Relaxed surfaces of BiGaSn2O8 (Immm)

Miller indices refer to the conventional cell with roughly a = 6.4 Å, b = 6.7 Å, c = 6.7 Å. A slab's termination, or an adsorbate's site, needn't be the most stable one. Unless it was free, the lattice is the bulk crystal's, which may come from another functional.

A (010) slab with H added as an adsorbate (3 Bi, 3 Ga, 1 H, 24 O and 6 Sn atoms, net moment 1 μB), relaxed in r2SCAN with the first 12 atoms held:
37
Lattice="6.3482 0 0 0 6.7169 0 0 0 23.7805" pbc="T T F"
O 1.667 0.007 5.98
O 4.683 6.707 5.976
O 6.343 2.151 7.038
Bi 0 0.002 7.12
Ga 3.176 0.003 7.145
O 3.174 2.072 7.138
O 0.002 4.572 7.051
O 3.171 4.648 7.148
Sn 1.617 3.357 7.353
Sn 4.728 3.363 7.353
O 1.616 0.006 8.583
O 4.72 0.009 8.58
O 1.448 3.367 9.341
O 4.907 3.373 9.341
Sn 1.528 0.009 10.632
Sn 4.797 0.014 10.624
Bi 3.176 3.369 10.626
O 3.148 1.262 10.736
O 6.344 1.361 10.719
Ga 0 3.365 10.665
O 6.344 5.374 10.746
O 3.163 5.477 10.762
O 1.462 3.345 11.986
O 4.89 3.35 12.011
O 4.695 0.058 12.74
O 1.634 0.027 12.859
Sn 1.634 3.397 13.93
Sn 4.757 3.375 13.967
Ga 3.232 0.012 14.105
Bi 6.296 0.033 14.13
O 3.193 4.684 14.179
O 3.176 2.098 14.287
O 0.045 2.167 14.437
O 0.028 4.615 14.354
O 4.692 0.006 15.369
O 1.735 6.662 15.468
H 1.775 0.641 16.134

A (010) slab with H added as an adsorbate (3 Bi, 3 Ga, 1 H, 24 O and 6 Sn atoms), relaxed in r2SCAN with the first 12 atoms held:
37
Lattice="6.3482 0 0 0 6.7169 0 0 0 23.7805" pbc="T T F"
O 1.667 0.007 5.98
O 4.683 6.707 5.976
O 6.343 2.151 7.038
Bi 0 0.002 7.12
Ga 3.176 0.003 7.145
O 3.174 2.072 7.138
O 0.002 4.572 7.051
O 3.171 4.648 7.148
Sn 1.617 3.357 7.353
Sn 4.728 3.363 7.353
O 1.616 0.006 8.583
O 4.72 0.009 8.58
O 4.868 3.373 9.349
O 1.463 3.365 9.351
Sn 1.536 0.014 10.621
Sn 4.809 0.009 10.636
Bi 3.164 3.368 10.631
O 3.181 1.284 10.7
O 6.336 1.37 10.708
Ga 6.34 3.367 10.661
O 6.343 5.366 10.725
O 3.179 5.455 10.73
O 1.478 3.353 11.985
O 4.852 3.357 11.964
O 1.656 0.055 12.709
O 4.692 0.021 12.821
Sn 4.707 3.409 13.925
Sn 1.592 3.375 13.961
Bi 0.05 0.038 14.122
Ga 3.111 0.021 14.08
O 3.174 2.098 14.243
O 3.144 4.688 14.158
O 6.319 4.619 14.311
O 6.3 2.176 14.394
O 1.671 0.033 15.348
O 4.588 6.651 15.435
H 4.511 0.563 16.16

A (010) slab (3 Bi, 3 Ga, 24 O and 6 Sn atoms), relaxed in r2SCAN with the first 12 atoms held:
36
Lattice="6.3482 0 0 0 6.7169 0 0 0 23.7805" pbc="T T F"
O 1.667 0.007 5.98
O 4.683 6.707 5.976
O 6.343 2.151 7.038
Bi 0 0.002 7.12
Ga 3.176 0.003 7.145
O 3.174 2.072 7.138
O 0.002 4.572 7.051
O 3.171 4.648 7.148
Sn 1.617 3.357 7.353
Sn 4.728 3.363 7.353
O 1.616 0.006 8.583
O 4.72 0.009 8.58
O 1.513 3.362 9.349
O 4.826 3.364 9.349
Sn 1.522 0.006 10.641
Sn 4.814 0.006 10.64
O 3.168 1.304 10.637
O 6.342 1.387 10.638
Bi 3.169 3.363 10.64
Ga 6.343 3.364 10.641
O 6.342 5.34 10.642
O 3.169 5.423 10.643
O 1.513 3.36 11.933
O 4.824 3.36 11.934
O 1.618 0.01 12.699
O 4.719 0.011 12.699
Sn 1.613 3.364 13.929
Sn 4.724 3.364 13.929
Ga 3.169 0.006 14.136
O 3.168 2.077 14.148
O 3.169 4.652 14.138
Bi 6.342 0.007 14.161
O 6.343 2.156 14.244
O 6.342 4.576 14.228
O 1.66 0.004 15.303
O 4.676 0.003 15.303
